Relaxed crystal structures

NaTaOCl4 (C2), relaxed in r2SCAN+rVV10:
{"group": "C2", "cell": {"a": 12.415, "b": 3.842, "c": 6.824, "beta": 106.88}, "sites": [["Na", "2a", 0, 0, 0], ["Ta", "2b", 0, 0.4824, 0.5], ["O", "2b", 0, 0.9986, 0.5], ["Cl", "4c", 0.136, 0.5039, 0.3145], ["Cl", "4c", 0.1427, 0.5048, 0.82]]}

Ba2IrTaO6 (Fm-3m), relaxed in r2SCAN+rVV10:
{"group": "Fm-3m", "cell": {"a": 8.091}, "sites": [["Ba", "8c", 0.25, 0.25, 0.25], ["Ta", "4a", 0, 0, 0], ["Ir", "4b", 0.5, 0.5, 0.5], ["O", "24e", 0.2453, 0, 0]]}

RhTaO4 (P-421m), relaxed in r2SCAN+rVV10:
{"group": "P-42_1m", "cell": {"a": 4.703, "c": 6.025}, "sites": [["Ta", "2c", 0, 0.5, 0.14], ["Rh", "2c", 0, 0.5, 0.6201], ["O", "4e", 0.3027, 0.8027, 0.1179], ["O", "4e", 0.2973, 0.7973, 0.6347]]}

TaOCl3 (Immm), relaxed in r2SCAN+rVV10:
{"group": "Immm", "cell": {"a": 12.12, "b": 3.79, "c": 10.316}, "sites": [["Ta", "4i", 0, 0, 0.189], ["O", "4j", 0, 0.5, 0.166], ["Cl", "4e", 0.136, 0, 0], ["Cl", "8m", 0.1435, 0, 0.3309]]}

AgTaOCl4 (C2/m), relaxed in r2SCAN+rVV10:
{"group": "C2/m", "cell": {"a": 12.738, "b": 3.829, "c": 6.776, "beta": 109.31}, "sites": [["Ag", "2a", 0, 0, 0], ["Ta", "2d", 0, 0.5, 0.5], ["O", "2c", 0, 0, 0.5], ["Cl", "4i", 0.1112, 0.5, 0.2696], ["Cl", "4i", 0.1612, 0.5, 0.7962]]}

LiTaOCl4 (C2/m), relaxed in r2SCAN+rVV10:
{"group": "C2/m", "cell": {"a": 12.144, "b": 3.827, "c": 8.067, "beta": 129.32}, "sites": [["Li", "2a", 0, 0, 0], ["Ta", "2d", 0, 0.5, 0.5], ["O", "2c", 0, 0, 0.5], ["Cl", "4i", -0.0561, 0.5, 0.154], ["Cl", "4i", 0.2546, 0, 0.3279]]}

AgTaOCl4 (C2), relaxed in r2SCAN+rVV10:
{"group": "C2", "cell": {"a": 12.732, "b": 3.835, "c": 6.774, "beta": 109.34}, "sites": [["Ag", "2a", 0, 0, 0], ["Ta", "2b", 0, 0.486, 0.5], ["O", "2b", 0, 0.998, 0.5], ["Cl", "4c", 0.1111, 0.5001, 0.2695], ["Cl", "4c", 0.1613, 0.505, 0.7961]]}
